Relaxed structures from a DFT study of these cases:
- an O vacancy with added S near the interface of amorphous HfO2 on amorphous InGa3Zn2O8
- an O vacancy near the interface of amorphous HfO2 on amorphous InGa3Zn2O8

They can include metastable forms and reference structures, such as a clean host or a free molecule. Learned potentials proposed many of the starting structures, and made any amorphous part.

A periodic cell (Ga30Hf40In10O159SZn20, charge +4), relaxed in r2SCAN:
260
Lattice="11 0 0 0 11 0 0 0 25.96" pbc="T T T"
Ga 0.929 4.909 0.201
O 0.649 1.4 0.471
Ga 1.882 9.373 0.582
O 4.451 10.956 0.654
O 4.594 5.743 0.751
O 0.652 8.028 0.818
O 3.525 8.466 0.927
Zn 4.877 1.866 0.959
O 10.324 5.862 0.974
In 9.727 2.449 1.061
O 7.76 9.945 1.352
O 1.886 5.592 1.692
O 7.293 5.874 1.714
Zn 7.339 0.832 1.774
Zn 7.188 7.965 1.788
In 9.841 9.843 1.897
Zn 5.786 4.585 2.022
O 1.054 10.363 1.972
O 3.235 1.973 2.1
Ga 4.609 9.78 2.113
Ga 1.447 1.321 2.186
O 6.262 2.636 2.168
Zn 2.737 3.849 2.341
Ga 0.521 6.83 2.32
In 3.515 6.819 2.437
O 9.174 7.83 2.405
O 9.41 0.882 2.499
O 0.84 3.139 2.557
O 8.949 3.68 2.579
Ga 8.98 5.553 2.571
O 5.355 8.093 2.836
O 5.85 0.068 3.042
O 4.212 4.789 3.301
O 1.713 7.895 3.261
O 3.415 10.194 3.47
O 10.644 5.789 3.598
Zn 4.127 1.054 3.668
Zn 7.559 2.888 3.657
Ga 1.581 9.732 3.753
Ga 0.359 4.145 4.042
O 1.212 0.768 4.09
O 10.298 9.698 4.178
O 8.211 6.053 4.318
In 10.101 0.864 4.535
In 9.079 7.954 4.546
Ga 6.754 10.644 4.564
O 3.666 6.926 4.699
Ga 5.525 7.836 4.697
O 7.128 8.881 4.816
O 8.009 1.025 4.951
O 10.365 2.982 5.105
O 1.846 4.643 5.085
Ga 3.659 5.053 5.07
O 3.692 2.115 5.163
O 6.714 3.561 5.225
O 1.708 9.424 5.638
Ga 7.33 5.214 5.65
O 5.897 6.353 5.746
Ga 2.769 7.994 5.907
In 1.96 1.346 6.005
O 5.851 0.245 6.069
Zn 5.083 2.903 6.156
O 4.551 8.691 6.308
Zn 10.969 9.408 6.5
O 10.862 0.447 6.625
O 9.736 7.903 6.55
Ga 7.441 1.23 6.75
Ga 10.46 3.3 6.91
O 3.958 4.492 6.888
Zn 1.683 5.075 7.042
Ga 4.673 10.339 7.149
O 2.062 7.049 7.303
O 1.224 2.8 7.35
O 10.763 5.047 7.362
O 8.096 5.247 7.37
Zn 5.527 7.224 7.391
O 3.057 0.211 7.464
O 6.248 2.356 7.631
Ga 9.567 6.42 7.613
O 8.295 10.772 7.642
O 9.06 2.316 7.668
Ga 9.902 0.546 8.276
O 7.012 7.692 8.52
Ga 7.438 9.448 8.597
O 0.241 9.856 8.648
In 7.655 3.649 8.726
O 5.716 10.294 8.72
Ga 4.167 4.619 8.811
O 4.427 6.597 8.83
Ga 2.041 10.441 8.832
Ga 2.649 7.229 9.067
Zn 5.4 1.454 9.193
Zn 1.709 2.495 9.169
O 3.29 9.122 9.198
O 3.727 2.859 9.423
O 2.377 5.292 9.438
O 9.851 7.002 9.386
O 5.943 4.601 9.631
O 7.106 1.996 10.05
Ga 10.643 8.656 9.988
O 8.712 9.425 10.032
O 1.883 0.752 10.108
O 9.806 0.92 10.122
In 6.094 6.645 10.229
O 0.346 3.347 10.295
O 1.33 7.713 10.318
Ga 4.51 9.831 10.456
O 8.482 4.359 10.688
O 4.812 0.568 10.844
Ga 1.275 4.821 10.827
Ga 9.225 6.061 10.854
Ga 8.181 0.869 11.017
O 5.876 8.715 11.113
Zn 0.388 0.412 11.302
In 3.569 2.078 11.432
Zn 6.694 3.382 11.482
Ga 7.706 8.917 11.498
O 7.851 7.067 11.553
O 10.786 5.575 11.726
O 4.6 6.436 11.698
O 0.174 9.456 11.776
In 9.907 3.198 11.9
Ga 1.78 8.335 12.052
O 3.412 9.297 12.056
O 2.341 3.946 12.209
O 7.619 10.586 12.263
O 5.009 3.423 12.414
O 8.07 2.128 12.477
Ga 3.928 4.964 12.48
O 10.987 1.591 12.735
Zn 4.952 8.057 12.744
O 2.031 6.642 12.866
O 2.651 1.206 13.039
O 10.023 7.603 13.543
Zn 10.32 9.509 13.723
Zn 2.991 10.427 13.672
O 10.864 3.967 13.807
Hf 0.234 5.995 13.767
Hf 1.389 2.501 13.893
Hf 7.405 0.809 14.101
O 8.379 4.643 14.066
S 6.869 5.127 14.203
O 1.998 8.683 14.248
O 4.168 5.33 14.285
O 4.941 8.056 14.647
O 8.897 10.621 14.593
O 5.617 1.806 14.82
Hf 3.138 7.053 14.768
Zn 8.796 7.033 14.932
O 0.359 10.527 15.044
Hf 4.878 3.609 15.143
O 8.571 2.047 15.233
O 6.23 10.438 15.219
O 2.911 3.047 15.324
O 1.631 5.75 15.257
O 6.972 6.106 15.484
O 3.083 10.788 15.544
O 10.169 5.839 15.617
O 0.462 2.095 15.656
Hf 9.544 3.807 15.743
Hf 9.976 0.689 15.975
O 8.174 8.343 16.067
Hf 4.807 0.446 16.324
Hf 6.209 8.658 16.297
Hf 1.522 9.451 16.254
O 2.691 7.653 16.656
O 10.994 8.066 16.801
O 5.462 3.955 16.96
O 0.129 4.078 17.061
Hf 0.76 6.21 17.079
Hf 1.92 2.979 17.171
O 8.433 4.341 17.263
O 4.803 9.691 17.414
O 5.487 7.17 17.529
O 10.111 10.404 17.534
O 6.108 1.146 17.717
O 3.595 1.815 17.769
O 9.651 1.933 17.764
Hf 6.857 5.598 17.79
Hf 9.099 8.571 17.872
O 2.285 4.805 18.006
O 2.204 10.06 17.996
O 7.342 9.593 18.078
Hf 3.706 8.106 18.47
O 1.127 1.73 18.569
O 8.258 6.832 18.59
Hf 5.354 2.805 18.81
Hf 10.135 3.683 18.892
O 10.806 5.756 18.867
O 1.721 7.535 19.05
Hf 10.261 0.558 19.199
Hf 6.652 0.044 19.396
Hf 2.765 0.498 19.359
O 6.081 4.742 19.366
O 10.159 8.385 19.614
O 3.894 6.445 19.661
O 7.041 2.142 19.837
Hf 1.856 5.637 19.935
O 4.734 0.967 19.984
O 8.768 4.546 20.015
O 3.579 9.461 20.041
O 8.587 10.835 20.143
O 0.859 10.778 20.205
O 0.761 3.91 20.286
O 4.243 3.43 20.418
Hf 9.51 6.46 20.422
O 9.926 2.167 20.455
Hf 0.936 8.764 20.58
O 2.419 1.638 21.143
O 6.315 9.834 21.05
Hf 4.795 5.316 21.165
Hf 7.751 3.291 21.342
O 0.448 6.751 21.298
O 8.156 7.666 21.323
Hf 0.626 2.334 21.595
O 2.725 5.579 21.745
O 6.684 4.899 21.943
Hf 4.496 9.065 21.883
Hf 8.265 9.619 21.862
Hf 4.285 2.035 22.024
O 5.389 7.186 22.009
O 10.405 9.446 22
O 2.388 8.431 22.08
O 9.165 5.532 22.331
O 6.316 2.174 22.493
O 4.274 10.987 22.526
O 4.309 3.984 22.898
Hf 7.312 6.65 22.919
O 8.799 2.801 22.997
Hf 1.735 6.775 23.087
O 0.588 3.511 23.176
O 0.507 0.969 23.275
O 7.37 8.669 23.52
O 8.791 10.765 23.523
Hf 10.785 10.172 23.811
Hf 9.713 4.42 23.929
O 0.472 8.228 24.014
O 4.348 8.933 24.031
O 3.25 1.753 24.06
Hf 7.185 2.178 24.41
O 3.208 6.352 24.4
O 0.402 5.81 24.514
O 5.897 5.949 24.477
O 6.156 0.298 24.637
O 8.657 6.427 24.63
Hf 4.01 10.88 24.567
Hf 1.349 2.199 24.729
Hf 4.225 4.475 24.789
O 1.979 10.368 25.01
O 8.132 3.873 25.149
Hf 7.586 9.964 25.174
O 5.512 3.001 25.399
Hf 10.285 7.378 25.408
Hf 4.734 7.46 25.364
O 9.689 9.404 25.541
O 10.76 3.53 25.566
O 2.421 3.841 25.579
Zn 7.319 5.484 25.809
O 8.246 1.227 25.917
O 6.413 8.354 25.946

A periodic cell (Ga30Hf40In10O159SZn20, charge +3, net moment 1 μB), relaxed in r2SCAN:
260
Lattice="11 0 0 0 11 0 0 0 25.96" pbc="T T T"
O 0.671 1.304 0.349
Ga 0.926 4.793 0.295
Ga 1.9 9.324 0.566
O 4.602 5.71 0.744
O 4.369 10.995 0.666
O 0.694 7.961 0.78
O 3.564 8.457 0.913
Zn 4.836 1.893 1.016
O 10.336 5.8 0.989
In 9.714 2.483 1.058
O 7.729 9.967 1.345
Zn 7.322 0.864 1.742
O 1.917 5.528 1.735
O 7.261 5.897 1.704
Zn 7.163 7.986 1.8
In 9.838 9.879 1.818
O 1.088 10.364 1.908
Ga 1.442 1.343 2.079
Zn 5.794 4.608 2.107
Ga 4.579 9.799 2.112
O 3.208 2.055 2.166
O 6.271 2.655 2.177
O 0.645 3.114 2.296
Ga 0.575 6.802 2.301
O 9.153 7.821 2.298
O 9.373 0.912 2.441
In 3.532 6.818 2.466
O 8.931 3.747 2.569
Ga 8.954 5.627 2.554
Zn 2.741 3.867 2.716
O 5.317 8.113 2.861
O 5.819 0.097 3.011
O 1.758 7.905 3.184
O 4.323 4.969 3.402
O 3.393 10.202 3.472
O 10.634 5.843 3.588
Zn 4.098 1.044 3.697
Zn 7.591 2.913 3.668
Ga 1.54 9.729 3.702
Ga 0.238 4.115 3.829
O 1.203 0.857 3.994
O 10.353 9.731 3.972
O 8.186 6.14 4.28
In 9.117 8.027 4.448
In 10.114 0.886 4.458
Ga 6.792 10.726 4.51
O 1.96 4.31 4.562
Ga 5.527 7.947 4.715
O 7.16 8.966 4.714
O 8.047 1.09 4.899
O 3.556 7.011 4.863
O 10.298 3.048 4.99
Ga 3.508 5.155 5.141
O 3.752 2.062 5.233
O 6.71 3.627 5.197
Ga 7.265 5.303 5.594
O 1.675 9.485 5.573
O 5.925 6.533 5.782
In 1.911 1.443 5.915
O 5.933 0.371 6.016
Ga 2.846 8.206 6.042
Zn 5.099 3.009 6.162
O 9.768 8.066 6.409
O 4.64 8.848 6.356
O 10.854 0.451 6.504
Zn 0.05 9.457 6.632
Ga 7.488 1.339 6.724
Ga 10.403 3.607 6.738
O 4.051 4.608 6.827
Ga 4.756 10.546 7.117
O 1.015 2.813 7.237
O 10.553 5.375 7.161
O 7.936 5.402 7.334
O 3.059 0.235 7.365
O 9.029 2.505 7.438
Zn 5.772 7.423 7.447
Ga 9.112 6.836 7.585
O 2.104 7.608 7.623
O 6.304 2.449 7.652
O 8.307 10.965 7.785
Zn 1.113 5.969 7.894
Ga 9.938 0.886 8.068
O 7.457 7.947 8.277
O 0.448 9.917 8.64
In 7.648 3.72 8.746
Ga 4.218 4.77 8.714
O 5.697 10.625 8.733
Zn 1.903 2.698 8.84
Ga 2.21 10.528 8.83
O 4.596 6.834 8.891
Ga 7.384 9.708 8.879
Zn 5.401 1.668 9.189
O 3.811 2.966 9.168
O 10.172 7.274 9.167
Ga 2.906 7.567 9.339
O 2.414 5.607 9.364
O 5.952 4.717 9.543
O 3.441 9.372 9.577
O 10.1 1.297 9.844
O 9.279 4.401 9.803
O 1.956 0.911 9.967
Ga 10.947 8.78 9.985
O 7.366 2.016 10.239
In 6.234 6.663 10.263
O 8.67 9.906 10.391
O 1.255 3.369 10.541
Ga 9.619 6.053 10.458
O 1.47 7.846 10.617
O 6.272 8.883 10.582
Ga 4.788 10.062 10.738
O 4.747 0.962 10.943
Ga 8.604 0.763 11.02
Ga 1.819 5.143 11.119
O 8.166 6.935 11.094
Zn 0.586 0.457 11.231
In 3.093 2.233 11.29
In 10.351 3.146 11.256
O 3.357 4.268 11.644
O 10.977 5.494 11.55
Ga 7.857 8.719 11.613
Zn 6.178 2.078 11.847
O 0.042 9.582 11.787
O 5.277 6.549 12.11
O 10.047 1.108 12.337
S 8.157 3.853 12.322
O 7.26 0.473 12.41
Ga 1.069 8.059 12.521
O 4.357 9.577 12.465
Ga 4.684 4.945 12.654
O 2.09 1.007 12.782
O 2.033 6.371 12.801
O 5.372 3.294 13.086
O 0.577 3.551 13.201
Zn 5.526 8.205 13.215
O 7.496 8.452 13.349
O 10.481 7.442 13.39
Zn 10.137 10.378 13.416
O 8 3.003 13.622
Zn 3.066 10.377 13.579
Hf 0.165 5.497 13.704
O 1.958 8.659 14.085
Hf 1.075 1.967 14.304
Hf 7.028 0.542 14.397
O 4.051 5.161 14.432
Zn 8.748 7.311 14.385
O 9.375 5.284 14.576
Hf 3.049 6.94 14.703
O 8.748 10.489 14.75
O 0.357 0.01 15.016
O 5.249 1.555 15.042
O 4.872 7.763 14.987
O 10.348 2.405 15.313
Hf 5 3.563 15.256
O 1.38 5.778 15.267
O 5.968 10.172 15.345
O 2.454 2.679 15.476
O 2.935 10.606 15.493
Hf 8.663 3.67 15.588
O 7.902 1.721 15.768
O 6.71 4.448 15.836
Hf 9.65 0.71 16.139
O 7.962 7.439 16.203
Hf 1.313 9.488 16.276
Hf 4.545 0.261 16.5
Hf 6.208 8.482 16.464
O 2.592 7.623 16.626
O 10.887 7.844 16.652
O 4.405 3.547 17.146
O 0.456 4.037 17.113
Hf 0.961 6.143 17.244
Hf 2.258 3.104 17.444
O 8.791 4.379 17.411
O 10.362 10.245 17.442
O 5.475 6.989 17.634
O 6.044 1.012 17.728
Hf 7.049 5.562 17.707
O 4.848 9.543 17.686
Hf 9.203 8.338 17.796
O 7.541 9.543 17.846
O 3.498 1.419 17.913
O 9.525 1.735 17.919
O 2.151 9.955 17.951
O 2.469 5.051 18.163
Hf 3.667 7.962 18.494
O 1.086 1.766 18.582
Hf 5.324 2.627 18.843
Hf 10.286 3.545 18.771
O 8.29 6.761 18.752
O 10.845 5.711 18.907
O 6.307 4.401 19.02
O 1.7 7.468 19.065
Hf 10.262 0.381 19.242
Hf 6.649 10.909 19.353
Hf 2.756 0.333 19.473
O 10.195 8.348 19.554
O 7.066 1.923 19.874
O 3.914 6.459 19.881
O 4.747 0.867 20.07
O 8.959 4.374 20.085
Hf 1.842 5.611 20.087
O 3.446 9.361 20.081
O 8.571 10.675 20.103
O 0.872 3.84 20.259
O 0.883 10.7 20.254
O 9.992 1.998 20.477
O 4.338 3.424 20.461
Hf 9.519 6.336 20.45
Hf 0.943 8.694 20.636
O 6.29 9.697 20.997
O 2.462 1.593 21.138
Hf 7.76 3.197 21.273
O 0.446 6.707 21.343
O 8.194 7.607 21.343
Hf 4.727 5.279 21.375
Hf 0.648 2.267 21.566
O 6.703 4.867 21.816
O 2.676 5.485 21.901
Hf 4.473 8.983 21.908
Hf 8.259 9.542 21.865
O 10.402 9.399 21.988
Hf 4.31 1.962 22.059
O 5.395 7.132 22.118
O 2.374 8.359 22.147
O 9.162 5.516 22.371
O 6.308 2.121 22.506
O 4.278 10.908 22.527
Hf 7.336 6.601 22.938
O 8.756 2.784 22.983
O 4.328 3.934 22.979
O 0.538 3.47 23.131
O 0.533 0.907 23.231
Hf 1.701 6.726 23.203
O 7.383 8.617 23.529
O 8.801 10.711 23.514
Hf 10.789 10.13 23.817
Hf 9.708 4.368 23.934
O 3.248 1.682 24.031
O 0.389 8.164 24.01
O 4.371 8.886 24.037
Hf 7.167 2.151 24.414
O 5.915 5.895 24.478
O 3.211 6.338 24.453
O 6.139 0.256 24.644
O 0.39 5.753 24.572
Hf 3.992 10.826 24.577
Hf 1.341 2.18 24.673
O 8.641 6.373 24.659
Hf 4.218 4.447 24.886
O 1.981 10.242 24.947
O 8.138 3.819 25.18
Hf 7.587 9.954 25.176
O 5.501 2.957 25.421
Hf 4.766 7.425 25.375
O 10.756 3.468 25.532
O 2.403 3.795 25.537
Hf 10.256 7.321 25.454
O 9.698 9.387 25.565
Zn 7.305 5.42 25.831
O 8.25 1.188 25.877
O 6.427 8.343 25.946

A periodic cell (Ga30Hf40In10O159SZn20, charge +3, net moment 1 μB), relaxed in r2SCAN:
260
Lattice="11 0 0 0 11 0 0 0 25.96" pbc="T T T"
Ga 0.94 4.801 0.271
O 0.675 1.298 0.351
Ga 1.899 9.313 0.552
O 4.601 5.707 0.747
O 4.362 10.989 0.663
O 0.698 7.947 0.775
O 3.562 8.449 0.91
Zn 4.831 1.887 1.005
O 10.337 5.793 0.983
In 9.729 2.469 1.056
O 7.728 9.951 1.348
Zn 7.319 0.852 1.727
O 1.913 5.506 1.737
O 7.261 5.878 1.706
Zn 7.16 7.966 1.791
In 9.835 9.86 1.815
O 1.086 10.346 1.902
Ga 1.447 1.322 2.079
Zn 5.781 4.596 2.1
Ga 4.57 9.787 2.103
O 3.211 2.039 2.175
O 6.266 2.642 2.168
O 0.646 3.081 2.321
Ga 0.572 6.784 2.295
O 9.149 7.799 2.295
O 9.37 0.895 2.438
Ga 8.961 5.605 2.542
In 3.529 6.796 2.463
O 8.938 3.726 2.573
Zn 2.732 3.85 2.723
O 5.303 8.097 2.863
O 5.816 0.085 3.002
O 1.757 7.887 3.177
O 4.314 4.949 3.413
O 3.396 10.181 3.478
O 10.64 5.821 3.588
Zn 4.097 1.032 3.698
Zn 7.584 2.888 3.65
Ga 1.543 9.707 3.693
Ga 0.242 4.093 3.843
O 1.205 0.815 3.993
O 10.343 9.702 3.971
O 8.197 6.109 4.278
In 10.112 0.869 4.442
In 9.105 8.004 4.44
Ga 6.794 10.708 4.491
O 1.964 4.263 4.59
Ga 5.513 7.946 4.71
O 7.153 8.946 4.715
O 8.05 1.061 4.907
O 3.505 6.968 4.888
O 10.309 3.019 5.005
O 6.681 3.592 5.17
Ga 3.501 5.125 5.167
O 3.747 1.983 5.282
Ga 7.232 5.267 5.546
O 1.661 9.457 5.57
O 5.898 6.499 5.733
In 1.901 1.339 5.93
O 5.938 0.327 6.01
Ga 2.809 8.164 6.062
Zn 5.088 2.977 6.171
O 9.726 8.022 6.419
O 4.617 8.796 6.351
O 10.823 0.4 6.471
Zn 0.022 9.414 6.603
Ga 7.504 1.276 6.734
Ga 10.452 3.535 6.756
O 4.088 4.598 6.867
Ga 4.728 10.508 7.079
O 10.512 5.303 7.208
O 1.014 2.683 7.288
O 7.87 5.355 7.309
O 3.028 0.155 7.401
Zn 5.668 7.305 7.423
O 9.077 2.431 7.474
O 6.321 2.419 7.633
Ga 9.074 6.767 7.576
O 2.075 7.64 7.676
O 8.302 10.936 7.843
Zn 0.956 6.085 8.033
Ga 10.002 0.783 8.103
O 7.367 7.814 8.268
O 0.358 9.986 8.629
In 7.697 3.701 8.658
O 5.691 10.565 8.666
Ga 4.176 4.757 8.776
Ga 7.337 9.582 8.814
Zn 1.944 2.622 8.871
O 4.587 6.722 8.945
Ga 2.18 10.448 8.877
O 10.16 7.207 9.133
Zn 5.412 1.57 9.153
O 3.844 2.949 9.177
O 2.334 5.644 9.424
Ga 2.843 7.546 9.416
O 3.45 9.317 9.63
O 5.989 4.597 9.765
O 10.044 1.24 9.936
O 9.182 4.357 9.924
O 1.997 0.852 10.015
Ga 10.706 8.877 9.981
O 7.288 2.011 10.161
O 8.787 9.712 10.181
In 6.272 6.702 10.284
O 1.298 3.324 10.544
Ga 9.578 6.044 10.492
O 1.319 7.975 10.59
O 6.321 8.963 10.565
Ga 8.45 0.663 10.698
Ga 4.79 10.089 10.768
O 4.829 0.96 10.92
O 8.17 7.003 11.123
Ga 1.778 5.099 11.175
In 3.202 2.21 11.338
In 10.432 3.062 11.298
Zn 6.175 3.19 11.292
Zn 0.81 0.383 11.426
O 3.393 4.295 11.569
O 10.934 5.444 11.551
Ga 7.86 8.866 11.682
O 10.918 9.647 11.819
O 5.19 6.662 12.062
O 7.85 10.991 12.31
S 8.244 3.666 12.369
Ga 0.98 8.108 12.498
O 4.447 9.642 12.514
O 10.588 1.312 12.628
Ga 4.533 5.12 12.695
O 2.008 6.408 12.759
O 2.302 1.025 12.867
O 5.414 3.523 13.012
O 0.749 3.665 13.2
Zn 5.538 8.221 13.245
Zn 9.822 10.574 13.2
O 10.438 7.422 13.359
O 7.479 8.392 13.383
O 7.95 2.701 13.567
Hf 0.147 5.516 13.715
Zn 3.138 10.382 13.651
O 1.922 8.716 14.032
Hf 1.021 1.973 14.241
Hf 7.081 0.632 14.289
Zn 8.727 7.279 14.382
O 3.971 5.246 14.464
O 9.297 5.228 14.478
Hf 2.999 7.048 14.714
O 8.768 10.547 14.78
O 5.271 1.616 14.924
O 4.838 7.843 15.002
O 0.443 0.131 15.219
Hf 4.943 3.605 15.202
O 10.299 2.475 15.282
O 1.342 5.87 15.268
O 6.057 10.277 15.318
O 2.47 2.685 15.448
Hf 8.6 3.662 15.581
O 3.012 10.513 15.571
O 7.863 1.705 15.781
O 6.668 4.468 15.784
Hf 9.672 0.748 16.159
O 7.95 7.454 16.214
Hf 1.288 9.553 16.322
Hf 4.598 0.352 16.449
Hf 6.211 8.558 16.449
O 2.59 7.658 16.643
O 10.885 7.883 16.677
O 4.416 3.54 17.107
O 0.465 4.07 17.102
Hf 0.976 6.178 17.254
Hf 2.26 3.109 17.398
O 8.785 4.412 17.362
O 10.305 10.27 17.492
O 5.484 7.054 17.622
O 6.053 1.051 17.728
Hf 7.046 5.621 17.672
O 4.84 9.607 17.653
Hf 9.195 8.366 17.806
O 3.49 1.425 17.899
O 9.518 1.779 17.932
O 7.522 9.562 17.862
O 2.087 9.961 18.024
O 2.479 5.052 18.159
Hf 3.682 8.006 18.487
O 1.074 1.803 18.593
Hf 5.333 2.669 18.831
Hf 10.304 3.575 18.757
O 8.288 6.777 18.756
O 10.85 5.732 18.902
O 6.285 4.453 18.969
O 1.716 7.477 19.07
Hf 10.254 0.42 19.262
Hf 6.642 10.937 19.355
Hf 2.756 0.361 19.471
O 10.195 8.355 19.563
O 7.067 1.961 19.87
O 3.936 6.49 19.87
O 8.947 4.394 20.049
O 4.756 0.891 20.066
Hf 1.859 5.622 20.08
O 3.467 9.389 20.08
O 8.564 10.701 20.116
O 0.857 3.869 20.277
O 0.873 10.745 20.29
O 4.345 3.443 20.45
Hf 9.527 6.342 20.445
O 9.969 2.036 20.501
Hf 0.945 8.718 20.618
O 6.294 9.704 20.993
O 2.475 1.619 21.14
Hf 7.803 3.2 21.273
O 0.457 6.723 21.34
Hf 4.745 5.295 21.353
O 8.204 7.607 21.351
Hf 0.654 2.278 21.562
O 6.717 4.869 21.8
O 2.698 5.504 21.891
Hf 4.481 8.99 21.902
Hf 8.26 9.545 21.863
Hf 4.328 1.973 22.047
O 10.401 9.403 21.988
O 5.408 7.138 22.121
O 2.378 8.377 22.136
O 9.171 5.494 22.361
O 6.327 2.125 22.504
O 4.289 10.915 22.523
Hf 7.342 6.595 22.932
O 8.772 2.775 23
O 4.341 3.94 22.964
O 0.552 3.47 23.137
O 0.535 0.91 23.23
Hf 1.707 6.741 23.186
O 7.388 8.614 23.53
O 8.799 10.712 23.517
Hf 10.789 10.135 23.811
Hf 9.716 4.364 23.937
O 3.258 1.687 24.031
O 0.394 8.169 24.008
O 4.372 8.888 24.034
Hf 7.178 2.147 24.412
O 3.21 6.336 24.448
O 5.917 5.889 24.479
O 6.142 0.254 24.65
O 0.398 5.757 24.564
Hf 3.996 10.829 24.569
Hf 1.35 2.175 24.671
O 8.647 6.363 24.652
Hf 4.225 4.442 24.869
O 1.984 10.245 24.942
O 8.146 3.813 25.187
Hf 7.587 9.945 25.173
O 5.506 2.956 25.418
Hf 10.259 7.32 25.445
Hf 4.762 7.421 25.367
O 10.769 3.467 25.536
O 2.413 3.792 25.532
O 9.698 9.381 25.565
Zn 7.305 5.412 25.827
O 8.257 1.179 25.88
O 6.425 8.334 25.945
